Relaxed crystal structures

Ti8O13 (P-1), relaxed in r2SCAN+U+rVV10:
{"group": "P-1", "cell": {"a": 5.797, "b": 7.137, "c": 11.758, "alpha": 86.24, "beta": 92.65, "gamma": 109.24}, "sites": [["Ti", "2i", 0.2353, 0.121, 0.075], ["Ti", "2i", 0.2343, 0.6266, 0.0695], ["Ti", "2i", 0.8177, 0.6984, 0.1769], ["Ti", "2i", 0.83, 0.2072, 0.1597], ["Ti", "2i", 0.2625, 0.9573, 0.3082], ["Ti", "2i", 0.2535, 0.455, 0.3115], ["Ti", "2i", 0.7022, 0.2098, 0.4472], ["Ti", "2i", 0.7044, 0.714, 0.4546], ["O", "2i", 0.0973, 0.8445, 0.0077], ["O", "2i", 0.5678, 0.7461, 0.0615], ["O", "2i", 0.8385, 0.4752, 0.0831], ["O", "2i", 0.2215, 0.3723, 0.146], ["O", "2i", 0.6164, 0.6092, 0.3026], ["O", "2i", 0.0319, 0.8274, 0.4405], ["O", "2i", 0.4922, 0.0909, 0.1757], ["O", "2i", 0.9038, 0.3072, 0.3189], ["O", "2i", 0.3015, 0.5423, 0.4751], ["O", "2i", 0.9831, 0.9912, 0.2011], ["O", "2i", 0.3515, 0.2186, 0.3862], ["O", "2i", 0.17, 0.6976, 0.2285], ["O", "2i", 0.541, 0.9136, 0.4113]]}

CaO3 (Aea2), relaxed in r2SCAN+U+rVV10:
{"group": "Aea2", "cell": {"a": 5.601, "b": 6.081, "c": 5.573}, "sites": [["Ca", "4a", 0, 0, 0], ["O", "4a", 0, 0, 0.4671], ["O", "8b", 0.1313, 0.1479, 0.6219]]}

CaO3 (C2/m), relaxed in r2SCAN+U+rVV10:
{"group": "C2/m", "cell": {"a": 6.701, "b": 3.673, "c": 8.628, "beta": 96.62}, "sites": [["Ca", "4i", 0.422, 0, 0.1843], ["O", "4i", 0.0736, 0, 0.0714], ["O", "4i", 0.7644, 0, 0.2927], ["O", "4i", 0.6527, 0, 0.411]]}

Ca(O2)2 (I4/mcm), relaxed in r2SCAN+U+rVV10:
{"group": "I4/mcm", "cell": {"a": 5.618, "c": 7.659}, "sites": [["Ca", "4a", 0, 0, 0.25], ["O", "16l", 0.1803, 0.6803, 0.086]]}

Li3As (P63/mmc), relaxed in r2SCAN+U+rVV10:
{"group": "P6_3/mmc", "cell": {"a": 4.343, "c": 7.751}, "sites": [["Li", "2b", 0, 0, 0.25], ["Li", "4f", "1/3", "2/3", 0.5849], ["As", "2c", "1/3", "2/3", 0.25]]}
